Relaxed crystal structures

Li (P63/mmc), relaxed in r2SCAN:
{"group": "P6_3/mmc", "cell": {"a": 3.104, "c": 5.032}, "sites": [["Li", "2c", "1/3", "2/3", 0.25]]}

CsLiPt (P63/mmc), relaxed in r2SCAN:
{"group": "P6_3/mmc", "cell": {"a": 4.383, "c": 10.361}, "sites": [["Cs", "2a", 0, 0, 0], ["Pt", "2c", "1/3", "2/3", 0.25], ["Li", "2d", "1/3", "2/3", 0.75]]}

KLiSn2 (C2/c), no spin, relaxed in r2SCAN:
{"group": "C2/c", "cell": {"a": 12.374, "b": 6.585, "c": 13.839, "beta": 107.99}, "sites": [["Sn", "8f", 0.3906, 0.1597, 0.2726], ["Sn", "8f", 0.5572, 0.4642, 0.3649], ["Li", "8f", 0.355, 0.7064, 0.2711], ["K", "8f", 0.6475, 0.9731, 0.482]]}

LiTaOsSn (F-43m), relaxed in r2SCAN:
{"group": "F-43m", "cell": {"a": 6.32}, "sites": [["Sn", "4a", 0, 0, 0], ["Ta", "4b", 0.5, 0.5, 0.5], ["Os", "4c", 0.25, 0.25, 0.25], ["Li", "4d", 0.75, 0.75, 0.75]]}
